Relaxed structures: amorphous SiO2/HfO2 with an oxide layer of 50% Ho and 50% Sc

Each slab has the added oxide between SiO2 below and HfO2 above. Learned potentials melted, quenched and relaxed it. DFT then relaxed only its middle, for up to 12 steps.

A slab (Hf24Ho4O108Sc4Si24), relaxed in r2SCAN:
164
Lattice="10.5 0 0 0 10.5 0 0 0 29" pbc="T T F"
O 8.038 7.598 5.307
O 9.515 9.741 5.33
O 1.297 8.131 5.393
O 1.614 5.299 5.51
O 1.598 0.231 5.557
O 8.597 4.931 5.693
O 2.584 2.646 5.807
O 6.602 9.758 5.786
Si 8.099 9.102 5.937
Si 0.568 9.525 5.89
Si 1.216 6.733 6.233
O 4.185 0.449 6.268
O 0.085 3.268 6.305
Si 1.607 3.85 6.315
Si 8.619 6.443 6.271
Si 2.69 1.112 6.39
O 10.165 6.702 6.673
Si 9.147 3.828 6.768
O 7.977 2.748 6.934
Si 5.559 10.349 6.926
O 8.351 9.051 7.549
O 0.426 9.484 7.517
O 7.773 6.522 7.644
O 2.138 6.81 7.569
O 6.371 1.012 7.673
O 2.039 4.202 7.833
O 2.243 1.185 7.959
O 9.152 0.88 8.134
Si 7.746 1.691 8.13
O 5.19 9.317 8.158
O 9.245 4.48 8.277
Si 9.56 9.828 8.304
Si 2.451 5.575 8.581
Si 8.066 5.465 8.824
O 4.051 5.562 8.827
O 6.657 4.666 8.904
O 4.351 3.001 9.126
Si 3.227 1.764 9.241
Si 5.116 4.458 9.441
O 7.521 2.283 9.621
Si 5.247 9.852 9.718
O 4.093 0.494 9.785
O 9.577 9.322 9.822
O 1.516 5.692 9.886
O 8.494 6.076 10.211
O 6.691 10.46 10.181
O 2.202 2.147 10.447
Si 7.33 1.284 10.884
O 5.049 8.714 10.861
O 5.303 4.686 11.066
O 0.99 10.438 11.105
Si 9.919 10.091 11.183
O 8.882 0.879 11.387
Si 1.291 5.987 11.46
Si 8.851 5.334 11.617
Si 1.8 1.216 11.72
O 8.992 3.758 11.716
O 1.988 7.345 11.881
O 10.244 6.066 12.009
O 6.537 1.808 12.166
O 1.927 4.676 12.227
Si 5.932 5.388 12.399
Si 5.445 8.455 12.429
O 7.524 5.726 12.505
O 9.564 9.201 12.479
O 5.226 6.833 12.649
O 3.069 0.95 12.681
O 0.739 1.737 12.847
O 6.955 8.989 12.818
Ho 9.246 2.462 13.347
Ho 4.775 2.129 13.497
O 4.429 9.101 13.471
Si 8.329 9.499 13.488
O 5.615 4.335 13.616
Ho 2.645 7.968 13.724
Si 1.836 4.322 13.794
O 8.419 0.452 14.241
O 2.902 3.182 14.21
O 0.384 3.859 14.339
Sc 1.855 1.256 14.567
O 2.171 5.751 14.584
O 8.75 8.674 14.826
O 1.786 9.712 14.783
O 8.438 3.664 15.098
O 6.034 2.317 15.334
Hf 6.633 4.298 15.441
O 6.922 6.322 15.393
O 3.807 0.961 15.509
O 0.018 1.429 15.751
O 3.627 7.546 15.82
Hf 8.69 7.102 16.022
Sc 10.165 3.801 16.236
Sc 3.206 9.602 16.203
Hf 9.314 10.423 16.237
O 4.719 5.01 16.515
Hf 2.766 5.739 16.488
Sc 5.549 7.578 16.533
O 9.983 5.775 16.564
Hf 5.454 1.095 16.754
O 5.177 9.567 16.757
O 1.658 4.059 17.026
O 9.969 8.521 17.017
O 7.538 0.388 17.222
O 7.426 7.793 17.391
O 7.082 4.165 17.558
O 1.827 7.071 17.702
O 2.468 10.454 17.816
O 4.875 2.426 18.131
O 9.879 0.396 18.346
O 9.948 3.608 18.437
Hf 5.143 4.358 18.376
O 5.128 7.051 18.451
Hf 10.373 7.406 18.736
O 3.296 5.007 18.839
Hf 1.414 3.962 19.011
Hf 1.19 0.221 19.143
O 8.835 6.071 19.118
Hf 7.994 0.079 19.253
Hf 8.181 3.981 19.264
Hf 7.175 7.345 19.305
Ho 3.124 7.171 19.38
O 8.937 8.679 19.475
O 7.457 2.066 19.611
O 1.335 2.108 19.805
O 6.435 5.296 19.817
O 0.994 5.753 19.817
O 1.202 8.78 19.777
O 6.481 9.225 19.808
O 2.497 0.295 21.448
O 2.495 3.795 21.45
O 2.497 7.295 21.447
O 7.748 0.295 21.452
O 7.747 3.794 21.454
O 7.749 7.294 21.452
O 5.219 0.295 21.645
O 10.469 0.295 21.64
O 5.217 3.793 21.644
O 10.467 3.796 21.645
O 5.221 7.294 21.643
O 10.468 7.295 21.644
Hf 1.083 2.046 21.931
Hf 6.335 2.045 21.937
Hf 1.083 5.546 21.931
Hf 6.334 5.543 21.935
Hf 1.084 9.045 21.929
Hf 6.335 9.044 21.934
Hf 3.747 0.293 23.034
Hf 9 0.293 23.035
Hf 3.746 3.792 23.035
Hf 8.997 3.794 23.038
Hf 3.748 7.293 23.031
Hf 8.998 7.295 23.037
O 2.452 2.046 23.406
O 7.704 2.047 23.412
O 2.451 5.549 23.405
O 7.702 5.546 23.41
O 2.453 9.048 23.404
O 7.703 9.047 23.409
O 4.894 2.044 23.461
O 10.145 2.043 23.458
O 4.892 5.542 23.457
O 10.145 5.545 23.459
O 4.894 9.043 23.457
O 10.146 9.045 23.457

A slab (Hf24Ho4O108Sc4Si24), relaxed in r2SCAN:
164
Lattice="10.5 0 0 0 10.5 0 0 0 29" pbc="T T F"
O 3.55 8.438 5.237
O 6.117 7.909 5.298
O 0.806 8.001 5.431
O 8.722 7.001 5.469
O 2.307 5.9 5.678
O 5.354 0.035 5.896
O 6.654 5.325 5.939
Si 2.321 7.546 5.859
Si 4.986 8.916 5.923
Si 7.18 6.887 6.029
O 6.625 2.439 6.301
Si 10.06 7.42 6.335
Si 6.469 0.862 6.821
O 7.717 10.283 6.765
O 0.992 3.598 6.872
Si 6.401 3.985 6.882
Si 1.484 5.181 6.926
O 0.138 6.085 7.096
O 9.618 8.591 7.387
O 4.889 4.062 7.451
O 7.299 7.582 7.515
O 2.421 7.739 7.474
O 4.834 8.659 7.53
Si 8.091 9.01 7.752
O 7.447 4.266 8.081
Si 1.266 2.675 8.207
O 2.571 5.163 8.152
O 0.709 1.144 8.319
Si 3.432 8.661 8.324
O 2.777 10.134 8.316
O 6.251 1.048 8.445
O 2.889 2.609 8.398
Si 3.678 4.028 8.518
O 7.873 9.572 9.223
Si 1.599 0.19 9.297
O 0.756 3.429 9.532
Si 6.777 0.164 9.726
Si 7.543 4.416 9.714
O 3.583 8.146 9.87
O 3.996 4.295 10.058
O 0.699 9.596 10.058
O 5.543 9.727 10.193
O 6.415 3.383 10.312
O 8.881 3.76 10.319
O 7.368 5.883 10.317
O 2.302 1.074 10.481
Si 10.395 3.809 10.823
O 7.306 0.927 11.002
Si 5.013 3.572 11.048
Si 4.516 8.836 11.009
O 0.333 5.318 11.235
O 9.062 8.651 11.371
O 4.599 2.02 11.48
Si 0.051 9.165 11.506
Si 3.278 1.029 11.738
Ho 7.571 7.343 11.823
O 5.29 7.732 11.925
O 0.037 2.691 12.028
O 3.716 9.915 11.972
O 0.918 7.898 12.066
O 5.19 4.499 12.321
Si 1.038 6.284 12.357
O 0.186 0.004 12.503
O 2.628 6.032 12.465
Sc 6.673 1.614 12.705
Sc 4.417 6.131 12.925
Si 10.174 1.456 13.025
O 2.698 1.353 13.177
O 8.595 1.387 13.434
O 0.354 5.852 13.727
O 5.5 0.513 13.908
O 7.851 8.324 13.922
O 6.825 3.228 13.977
O 7.552 5.827 13.987
Sc 3.598 10.489 14.355
O 0.178 1.945 14.594
Si 6.581 4.653 14.692
O 5.123 5.427 14.812
O 4.446 8.709 14.941
Si 8.083 7.097 14.969
Ho 6.481 9.519 15.197
Ho 8.406 2.367 15.494
Sc 0.696 5.985 15.613
O 9.453 6.927 15.725
Si 1.279 2.171 15.82
O 2.378 0.941 15.859
O 1.625 3.779 15.998
O 7.404 0.692 16.14
O 7.274 4.261 16.119
O 2.19 7.198 16.077
O 6.9 7.434 16.078
Ho 4.436 6.96 16.236
O 0.513 1.88 17.266
O 5.909 9.337 17.675
O 8.467 2.461 17.819
O 0.679 5.804 17.784
O 5.82 5.911 17.844
O 3.239 9.24 17.842
O 0.716 9.3 17.839
O 5.939 2.357 17.931
O 3.265 5.787 17.892
O 8.407 9.309 18.004
Hf 1.963 0.451 18.087
O 3.042 2.354 18.056
Hf 2.015 4.144 18.128
O 8.361 5.84 18.077
Hf 1.849 7.616 18.129
Hf 7.12 0.586 18.17
Hf 7.091 4.135 18.224
Hf 7.203 7.592 18.238
Hf 4.548 2.326 19.422
Hf 9.758 2.278 19.384
O 0.46 3.919 19.397
Hf 9.806 5.793 19.417
Hf 4.562 9.329 19.394
Hf 9.834 9.32 19.4
O 0.472 0.64 19.536
Hf 4.56 5.845 19.486
O 5.665 0.539 19.635
O 0.417 7.538 19.613
O 5.673 4.117 19.696
O 5.722 7.634 19.658
O 3.155 0.496 19.819
O 8.415 0.644 19.829
O 3.15 7.557 19.827
O 8.429 4.027 19.88
O 3.158 4.15 19.876
O 8.449 7.581 19.905
O 4.314 2.332 21.54
O 9.563 2.329 21.539
O 4.314 5.821 21.539
O 9.563 5.826 21.538
O 4.317 9.322 21.534
O 9.569 9.324 21.538
O 1.784 2.325 21.729
O 7.034 2.326 21.733
O 1.785 5.823 21.73
O 7.035 5.824 21.735
O 1.789 9.325 21.737
O 7.04 9.323 21.727
Hf 2.901 0.576 22.019
Hf 8.152 0.576 22.015
Hf 2.904 4.075 22.021
Hf 8.153 4.075 22.021
Hf 2.904 7.573 22.017
Hf 8.155 7.574 22.02
Hf 0.315 2.325 23.123
Hf 5.566 2.325 23.125
Hf 0.317 5.824 23.124
Hf 5.566 5.823 23.127
Hf 0.316 9.323 23.126
Hf 5.569 9.322 23.119
O 1.46 0.576 23.548
O 4.269 0.577 23.49
O 6.711 0.572 23.54
O 9.517 0.578 23.491
O 1.464 4.072 23.547
O 4.27 4.082 23.499
O 9.521 4.082 23.497
O 1.466 7.572 23.547
O 4.273 7.575 23.489
O 6.716 7.576 23.547
O 9.523 7.576 23.496
O 6.714 4.071 23.55

A slab (Hf24Ho4O108Sc4Si24), relaxed in r2SCAN:
164
Lattice="10.5 0 0 0 10.5 0 0 0 29" pbc="T T F"
O 10.174 3.996 5.371
O 0.719 6.55 5.439
O 10.313 9.225 5.532
O 7.575 3.194 5.673
O 2.319 4.42 5.75
O 6.128 1.006 5.849
O 9.475 1.37 5.763
O 4.923 3.544 6.024
Si 0.816 5 6.004
Si 9.132 2.937 6.08
Si 0.765 8.012 6.143
O 2.261 8.677 6.203
O 4.152 6.164 6.292
Si 10.264 0.127 6.416
Si 6.217 2.586 6.35
O 5.412 8.695 6.426
Si 3.755 4.588 6.523
O 3.888 0.28 6.603
O 1.303 0.606 6.632
Si 5.433 10.312 6.744
Si 2.505 10.096 7.005
Si 4.936 7.294 7.169
O 0.504 5.069 7.602
O 6.242 6.45 7.616
O 9.269 3.171 7.684
O 0.287 7.834 7.687
O 9.679 10.195 7.879
O 6.409 2.52 7.976
O 8.171 8.088 8.037
O 3.454 4.271 8.086
O 6.099 10.469 8.226
Si 9.619 8.668 8.437
Si 9.75 4.507 8.469
O 4.032 7.667 8.473
O 8.523 5.543 8.595
Si 7.463 6.754 8.608
O 2.544 9.824 8.597
Si 6.594 1.3 9.037
O 2.328 2.492 9.546
Si 3.418 8.798 9.542
Si 3.149 3.887 9.61
O 8.048 1.233 9.748
O 10.111 4.072 9.978
O 6.813 7.114 10.022
O 9.877 8.37 9.987
O 0.17 1.118 10.142
O 5.502 1.471 10.194
O 4.713 9.446 10.288
O 4.566 4.034 10.443
O 2.107 4.917 10.415
Si 1.657 1.508 10.798
Si 9.206 1.002 10.879
O 2.444 8.492 10.872
Si 4.641 0.394 11.023
O 3.09 0.753 10.997
Si 0.78 4.243 11.088
Si 9.477 8.526 11.542
Si 6.908 6.933 11.612
O 8.907 10.05 11.628
O 1.363 2.832 11.772
O 6.772 5.238 11.755
Si 5.313 4.351 11.858
O 8.44 7.361 12.017
O 9.131 2.037 12.139
O 1.171 0.247 12.203
Si 1.707 9.195 12.209
O 0.098 4.885 12.376
O 0.313 8.359 12.429
O 5.157 0.46 12.544
O 5.952 3.017 12.537
O 5.817 7.625 12.477
Ho 8.577 4.055 12.651
O 4.293 5.127 12.797
Si 5.194 1.815 13.471
Ho 3.991 7.226 13.52
O 2.637 9.021 13.54
Ho 2.341 4.141 13.609
O 3.735 2.348 13.851
Ho 10.48 1.067 13.993
O 2.173 6.205 14.103
O 1.02 2.7 14.585
O 8.299 3.743 14.65
O 6.229 1.532 14.651
O 9.002 0.894 15.598
O 3.968 7.616 15.645
O 2.985 4.184 15.723
Hf 2.625 9.341 15.718
O 1.068 0.214 15.795
Sc 2.584 2.176 15.848
Hf 7.626 2.327 15.76
O 3.775 0.464 15.92
Sc 2.404 6.137 16.043
O 1.256 8.011 16.513
O 6.269 2.627 17.279
Hf 10.093 0.666 17.441
O 0.953 2.446 17.486
O 8.869 2.513 17.535
O 0.995 5.629 17.548
O 6.126 5.815 17.526
O 6.095 9.277 17.482
O 8.991 5.776 17.601
O 9.319 9.271 17.602
O 3.671 2.388 17.72
O 3.641 5.861 17.729
O 3.5 9.185 17.657
Sc 4.86 0.427 17.75
Hf 10.215 7.455 17.844
Hf 5.036 7.592 17.884
Hf 4.966 4.133 17.974
Hf 10.247 4.072 18.063
O 1.191 0.327 18.787
Sc 7.578 9.387 19.044
O 6.407 0.68 19.145
Hf 2.291 2.212 19.139
Hf 7.564 5.875 19.114
Hf 7.531 2.296 19.166
Hf 2.313 5.775 19.23
O 1.172 7.593 19.259
O 6.467 7.578 19.325
Hf 2.355 9.268 19.269
O 9.001 0.726 19.415
O 6.401 4.08 19.399
O 1.178 4.011 19.492
O 3.627 0.529 19.604
O 3.705 4.103 19.613
O 8.971 4.082 19.623
O 9.004 7.471 19.569
O 3.749 7.558 19.626
O 2.575 2.327 21.263
O 7.825 2.329 21.267
O 2.566 5.813 21.266
O 7.816 5.813 21.267
O 2.573 9.317 21.265
O 7.825 9.317 21.265
O 5.1 2.322 21.46
O 10.349 2.319 21.457
O 5.092 5.821 21.466
O 10.343 5.815 21.462
O 5.095 9.318 21.461
O 10.349 9.313 21.454
Hf 3.984 0.571 21.749
Hf 9.236 0.566 21.747
Hf 9.231 7.564 21.75
Hf 3.979 4.07 21.752
Hf 9.226 4.066 21.753
Hf 3.979 7.568 21.753
Hf 1.316 2.318 22.845
Hf 6.567 2.321 22.85
Hf 1.311 5.813 22.849
Hf 1.315 9.314 22.845
Hf 6.565 9.318 22.847
Hf 6.563 5.819 22.853
O 2.607 0.57 23.214
O 7.859 0.571 23.214
O 2.603 4.067 23.223
O 7.853 4.069 23.228
O 2.603 7.566 23.22
O 7.855 7.566 23.218
O 0.168 0.564 23.272
O 5.419 0.57 23.275
O 0.161 4.065 23.279
O 5.412 4.069 23.282
O 0.164 7.567 23.278
O 5.414 7.573 23.283

A slab (Hf24Ho4O108Sc4Si24), relaxed in r2SCAN:
164
Lattice="10.5 0 0 0 10.5 0 0 0 29" pbc="T T F"
O 3.506 0.895 5.185
O 6.03 0.002 5.312
O 0.724 1.404 5.335
O 8.492 1.073 5.413
O 3.828 8.836 5.624
Si 4.524 10.298 5.848
Si 2.151 1.126 6.068
Si 9.848 1.529 6.193
O 7.426 4.479 6.242
O 1.508 7.546 6.186
Si 7.138 0.727 6.258
O 4.62 3.964 6.297
O 1.972 4.996 6.394
O 9.909 5.659 6.476
O 9.697 3.078 6.599
Si 2.565 8.672 6.668
O 6.497 2.115 6.829
O 1.912 10.171 6.79
Si 6.124 3.7 6.9
Si 8.919 4.444 6.947
Si 0.924 6.165 6.86
O 2.488 2.455 6.964
Si 3.104 3.962 6.965
O 7.571 10.186 7.442
O 4.598 0.019 7.486
O 9.974 0.565 7.506
O 3.237 8.404 8.143
Si 8.942 10.105 8.324
O 6.092 4.233 8.444
O 3.309 4.565 8.43
O 0.801 6.593 8.429
O 8.658 4.427 8.566
O 9.435 8.549 8.558
Si 4.135 9.627 8.771
Si 0.003 7.661 9.417
Si 7.381 4.117 9.466
O 3.194 0.074 9.606
O 8.3 0.121 9.741
O 5.328 9.09 9.757
Si 2.693 4.151 9.926
O 2.472 2.519 9.979
O 7.847 2.668 10.058
O 1.148 4.645 10.142
O 0.757 8.88 10.264
O 10.426 1.027 10.428
O 9.843 6.609 10.467
Si 8.806 1.434 10.56
O 7.155 5.277 10.584
Si 2.941 1.188 10.713
O 3.66 4.672 11.067
Si 0.156 5.364 11.199
Si 5.867 8.588 11.178
Si 0.531 10.208 11.225
O 7.476 8.078 11.266
O 5.383 7.042 11.52
O 4.253 1.506 11.566
Si 7.027 6.5 11.61
O 1.964 0.33 11.749
O 9.655 4.378 11.96
O 8.62 1.388 12.132
O 1.148 6.217 12.205
O 5.736 9.642 12.41
O 10.371 9.721 12.64
Ho 4.685 5.191 12.825
Si 4.276 2.198 13.035
O 5.435 3.26 13.07
O 7.086 5.981 13.118
O 2.807 2.953 13.341
Ho 8.195 10.139 13.344
Ho 8.871 3.23 13.645
Si 1.443 6.135 13.777
Si 4.934 9.911 13.902
O 3.689 8.909 14.01
Sc 1.644 9.25 13.985
O 4.384 0.941 14.053
O 7.451 1.607 14.128
O 3.053 6.015 14.089
O 0.836 4.683 14.237
O 0.323 2.186 14.311
Si 1.579 3.223 14.383
O 1.013 7.47 14.541
O 6.223 9.854 14.881
O 5.314 5.136 15.103
Sc 7.127 6.099 15.23
O 8.895 10.242 15.448
O 8.351 4.517 15.5
O 8.347 7.612 15.502
O 1.413 10.051 15.708
Hf 7.191 0.986 15.915
O 2.192 3.249 15.869
Hf 4.005 6.313 15.913
Sc 0.013 0.943 16.061
O 5.573 7.416 16.292
O 8.867 2.132 16.389
Hf 8.724 8.678 17.041
O 6.281 2.255 17.177
Hf 8.626 3.816 17.386
O 3.11 7.393 17.415
O 3.647 4.954 17.54
O 7.083 10.156 17.588
Hf 1.78 3.667 17.729
O 10.461 4.717 17.682
O 10.176 10.179 17.725
O 6.84 4.813 17.817
O 10.245 7.574 17.849
Sc 5.397 8.758 17.85
Ho 1.672 8.989 17.782
O 3.729 10.019 17.781
O 0.649 2.062 17.891
Hf 5.13 3.541 18.212
O 7.467 7.722 18.304
O 3.299 2.512 18.383
O 8.604 2.257 19.041
Hf 0.091 6.174 19.206
Hf 3.367 6.366 19.226
Hf 3.69 0.765 19.297
Hf 7.028 0.926 19.27
Hf 10.251 0.91 19.29
Hf 6.838 6.196 19.313
O 5.096 7.38 19.299
O 5.407 2.141 19.616
O 1.766 4.843 19.587
O 1.711 7.446 19.562
O 1.717 10.484 19.643
O 8.738 5.33 19.683
O 5.14 4.888 19.772
O 5.375 10.113 19.762
O 8.657 10.246 19.84
O 3.479 0.868 21.41
O 6.983 0.869 21.412
O 10.484 0.87 21.406
O 3.47 6.119 21.402
O 6.975 6.118 21.398
O 10.485 6.118 21.402
O 3.482 3.592 21.603
O 6.986 3.593 21.6
O 10.484 3.592 21.605
O 3.478 8.843 21.603
O 6.979 8.842 21.594
O 10.478 8.844 21.597
Hf 1.733 4.71 21.89
Hf 5.232 4.708 21.884
Hf 8.736 4.707 21.887
Hf 1.728 9.96 21.891
Hf 5.23 9.96 21.894
Hf 8.73 9.96 21.89
Hf 3.483 2.123 22.993
Hf 6.985 2.125 22.993
Hf 10.484 2.121 22.994
Hf 3.476 7.37 22.988
Hf 6.977 7.373 22.983
Hf 10.478 7.374 22.987
O 1.731 0.829 23.365
O 5.232 0.83 23.367
O 8.737 0.83 23.363
O 1.735 3.272 23.421
O 5.236 3.272 23.413
O 8.733 3.273 23.42
O 1.729 6.08 23.364
O 5.225 6.079 23.353
O 8.729 6.082 23.354
O 1.725 8.522 23.417
O 5.23 8.52 23.415
O 8.726 8.522 23.414

A slab (Hf24Ho4O108Sc4Si24), relaxed in r2SCAN:
164
Lattice="10.5 0 0 0 10.5 0 0 0 29" pbc="T T F"
O 4.682 3.587 5.306
O 3.889 1.062 5.391
O 7.399 4.626 5.418
O 5.248 6.187 5.384
O 4.439 8.883 5.481
O 2.062 2.992 5.743
O 0.279 1.008 5.823
Si 5.783 4.693 5.802
Si 3.622 2.554 6.029
O 9.86 3.636 5.995
O 8.658 9.953 6.079
O 9.553 6.292 6.152
Si 5.192 7.603 6.179
Si 4.602 10.347 6.188
Si 0.587 2.57 6.315
Si 8.778 4.847 6.319
O 6.201 0.14 6.355
O 6.732 8.081 6.456
O 0.325 8.695 6.59
Si 10.162 10.208 6.62
Si 7.301 9.563 6.858
Si 10.303 7.266 7.244
O 5.727 4.439 7.394
O 4.367 7.405 7.549
O 3.867 2.398 7.649
O 4.069 10.345 7.733
O 0.714 2.523 7.931
O 8.222 4.952 7.866
O 1.017 6.368 7.86
O 10.142 0.188 8.175
O 9.318 7.638 8.488
O 7.586 9.566 8.461
Si 6.739 4.906 8.552
Si 4.22 1.172 8.675
Si 10.347 1.604 8.942
Si 4.479 6.776 9.022
O 8.966 2.359 9.222
O 3.136 5.981 9.254
O 5.913 6.045 9.301
Si 1.536 6.281 9.404
Si 8.431 8.597 9.451
O 5.548 1.306 9.557
O 3.055 0.919 9.765
O 6.951 3.919 9.806
O 4.626 8.05 10.022
O 0.98 5.005 10.187
O 1.071 7.591 10.235
O 7.292 7.822 10.346
O 0.643 1.451 10.409
Si 8.098 2.918 10.451
O 9.461 9.159 10.551
Si 2.233 1.715 10.877
O 2.672 3.242 10.885
Si 5.912 0.961 11.138
Si 5.836 8.293 11.071
O 7.432 1.623 11.164
Si 10.434 8.042 11.348
O 5.991 9.858 11.338
Si 1.891 4.548 11.498
O 8.618 3.839 11.636
Ho 7.367 5.747 11.628
O 9.483 6.784 11.832
O 2.961 5.653 11.957
O 5.745 7.217 12.26
O 2.486 1.149 12.406
O 5.247 1.664 12.385
O 0.605 8.834 12.545
O 5.973 4.557 12.626
O 0.884 4.19 12.658
Ho 0.316 0.324 13.171
Sc 4.428 5.625 13.233
Ho 7.033 2.761 13.304
O 8.844 1.148 13.467
Ho 10.013 5.442 13.599
Si 3.007 1.942 13.907
O 3.636 3.444 14.05
O 1.315 2.115 14.182
O 8.214 4.456 14.153
O 7.52 9.203 14.735
O 9.365 7.236 14.939
O 3.468 0.993 15.1
O 3.854 5.999 15.126
Hf 8.407 0.402 15.229
O 10.269 9.993 15.178
O 0.089 4.368 15.428
Si 7.854 7.779 15.428
O 7.215 2.068 15.548
Si 0.798 2.924 15.485
O 6.735 6.675 15.546
O 10.005 2.031 15.965
Sc 8.58 3.799 15.977
O 1.861 7.962 15.973
Sc 3.693 4.215 16.071
Hf 0.028 8.345 16.241
O 2.049 2.938 16.482
Hf 3.375 7.034 16.884
O 8.258 8.104 17.031
O 4.919 2.824 17.109
Sc 3.346 1.36 17.216
O 8.233 5.245 17.323
O 2.268 5.398 17.271
O 5.124 8.015 17.335
O 8.446 0.244 17.374
O 5.073 0.244 17.515
O 4.958 5.406 17.474
O 1.44 0.476 17.605
Hf 6.633 6.633 17.694
Hf 6.574 1.657 17.775
O 8.436 2.718 17.839
Hf 10.17 1.467 17.985
O 10.448 8.589 18.241
O 3.01 8.278 18.597
O 3.091 3.03 18.887
O 0.115 3.091 18.918
Hf 4.971 9.336 18.931
Hf 8.406 9.332 18.933
Hf 1.646 4.49 18.999
Hf 4.815 4.08 19.056
Hf 8.597 4.325 19.093
Hf 1.611 9.581 19.085
O 6.806 8.153 19.173
O 6.447 2.91 19.27
O 6.834 0.2 19.4
O 3.333 0.158 19.503
O 6.824 5.487 19.473
O 10.248 5.5 19.505
O 10.126 0.202 19.552
O 3.32 5.506 19.629
O 1.513 4.309 21.162
O 5.011 4.309 21.162
O 8.507 4.311 21.165
O 1.522 9.56 21.158
O 5.023 9.559 21.163
O 8.518 9.561 21.159
O 1.515 1.589 21.352
O 5.016 1.587 21.359
O 8.515 1.591 21.356
O 1.516 6.838 21.356
O 5.018 6.839 21.358
O 8.517 6.839 21.357
Hf 3.265 0.475 21.642
Hf 6.766 0.475 21.645
Hf 10.265 0.476 21.638
Hf 3.266 5.725 21.643
Hf 6.765 5.724 21.646
Hf 10.265 5.725 21.645
Hf 1.513 3.06 22.745
Hf 5.012 3.063 22.747
Hf 8.512 3.061 22.749
Hf 1.519 8.313 22.744
Hf 5.02 8.312 22.748
Hf 8.519 8.312 22.746
O 3.261 4.36 23.119
O 6.756 4.357 23.122
O 10.258 4.357 23.119
O 3.27 9.611 23.119
O 6.771 9.608 23.121
O 10.268 9.608 23.111
O 3.26 1.917 23.168
O 6.764 1.914 23.173
O 10.265 1.914 23.169
O 3.268 7.168 23.168
O 6.77 7.165 23.173
O 10.269 7.166 23.172

A slab (Hf24Ho4O108Sc4Si24), relaxed in r2SCAN:
164
Lattice="10.5 0 0 0 10.5 0 0 0 29" pbc="T T F"
O 6.951 3.549 5.32
O 6.337 0.711 5.39
O 8.089 6.135 5.646
O 4.456 2.57 5.691
O 9.718 8.455 5.702
Si 6.037 2.273 5.831
O 7.079 8.586 5.872
O 1.895 8.942 5.854
O 0.237 0.528 5.997
Si 8.378 7.651 6.237
O 2.039 2.406 6.327
Si 7.242 4.876 6.292
Si 0.393 9.435 6.296
Si 6.135 9.835 6.311
O 3.613 6.975 6.381
O 4.548 9.423 6.361
O 5.799 5.492 6.686
Si 3.227 8.515 6.709
O 9.952 2.892 6.818
Si 0.662 1.818 6.903
Si 3.451 2.865 6.946
O 3.433 4.455 7.228
Si 4.321 5.8 7.252
O 6.229 2.314 7.429
O 8.01 4.345 7.637
O 8.595 7.397 7.825
O 6.647 10.227 7.808
O 0.296 9.447 7.909
Si 8.977 3.139 8.101
O 2.76 8.645 8.283
Si 6.831 1.205 8.43
O 3.767 2.085 8.363
O 0.946 1.65 8.514
O 8.358 1.677 8.532
O 4.397 6.359 8.748
Si 1.286 8.733 8.97
O 0.512 7.299 9.147
O 9.955 3.546 9.344
Si 9.345 7.308 9.287
O 5.96 1.456 9.748
Si 4.411 2.015 9.879
Si 0.517 2.385 9.88
O 3.527 0.559 10.065
O 4.583 3.862 10.091
Si 4.149 5.476 10.09
O 8.898 5.953 10.061
O 2.527 5.646 10.3
O 8.862 8.543 10.278
O 1.87 3.124 10.415
O 1.477 9.376 10.436
Si 2.854 9.987 10.983
O 10.428 1.593 11.121
Si 1.825 4.515 11.226
Si 9.159 4.967 11.328
O 8.233 3.651 11.437
O 3.931 8.789 11.35
O 7.961 0.347 11.539
O 4.901 5.956 11.467
Si 8.18 9.294 11.549
O 4.497 2.071 11.609
O 0.291 4.814 11.659
O 6.659 8.546 11.771
Sc 8.932 1.94 12.317
O 2.579 0.213 12.45
Si 5.183 8.94 12.373
Ho 5.055 4.06 12.451
O 2.775 4.496 12.533
O 8.851 5.835 12.696
Si 3.941 1.057 12.775
O 8.936 8.86 12.985
O 5.116 10.444 13.033
Ho 7.205 6.949 13.508
O 4.926 7.883 13.584
Ho 3.142 6.428 13.744
O 3.771 2.214 13.871
O 9.532 3.242 13.882
O 6.275 5.061 14.049
O 1.063 6.697 14.245
O 9.013 0.721 14.312
Hf 10.068 5.213 14.37
Si 8.573 9.654 14.461
O 7.045 9.104 14.633
O 1.388 3.512 14.748
O 3.885 4.632 14.697
Si 2.962 3.277 14.815
O 8.602 6.517 15.132
Ho 1.263 8.995 15.16
O 3.414 10.246 15.4
Hf 10.3 2.211 15.521
O 1.028 0.601 15.643
Sc 4.935 9.037 15.586
O 3.385 7.576 15.667
O 9.469 8.943 15.667
Sc 5.677 4.545 15.89
O 3.439 2.697 16.238
O 9.787 4.387 16.204
Hf 8.244 7.428 16.855
O 6.361 2.997 16.996
O 6.545 8.491 17.043
Hf 2.672 0.564 17.138
O 9.185 2.01 17.206
O 7.122 5.634 17.176
O 1.584 8.909 17.248
O 4.42 5.411 17.267
O 1.335 2.292 17.48
Sc 8.296 3.801 17.524
O 1.872 5.535 17.474
Hf 3.042 7.279 17.676
O 4.132 9.37 17.686
Hf 3.039 3.755 17.96
O 9.768 7.247 18.192
O 3.925 1.652 18.334
Hf 5.746 2.216 18.843
O 9.595 0.066 18.946
Hf 10.489 1.891 18.881
Hf 0.431 5.529 18.89
Hf 5.787 5.601 18.889
Hf 5.752 8.959 18.857
Hf 0.364 9.109 18.912
O 9.718 3.92 18.967
O 4.487 7.237 19.06
O 1.643 0.257 19.177
O 6.525 0.341 19.232
O 4.537 3.921 19.265
O 7.062 3.862 19.348
O 1.717 3.93 19.449
O 1.665 7.335 19.355
O 7.025 7.325 19.352
O 0.541 2.087 20.993
O 5.789 2.088 21
O 0.541 5.588 20.995
O 5.79 5.587 21.001
O 0.541 9.087 20.995
O 5.791 9.086 21
O 3.068 2.082 21.195
O 8.316 2.083 21.196
O 3.068 5.583 21.194
O 8.317 5.583 21.195
O 3.069 9.083 21.192
O 8.319 9.082 21.196
Hf 1.956 0.332 21.479
Hf 7.205 0.331 21.485
Hf 1.956 3.833 21.478
Hf 7.204 3.833 21.484
Hf 1.955 7.332 21.478
Hf 7.205 7.332 21.484
Hf 4.541 2.081 22.585
Hf 9.793 2.082 22.579
Hf 4.54 5.582 22.584
Hf 9.792 5.582 22.58
Hf 4.54 9.081 22.583
Hf 9.793 9.081 22.582
O 0.588 0.336 22.952
O 3.396 0.332 23.007
O 5.836 0.334 22.956
O 8.648 0.332 23.007
O 0.588 3.834 22.95
O 3.395 3.833 23.006
O 5.837 3.834 22.958
O 8.648 3.833 23.006
O 0.589 7.335 22.952
O 3.395 7.332 23.005
O 5.836 7.335 22.958
O 8.647 7.332 23.009
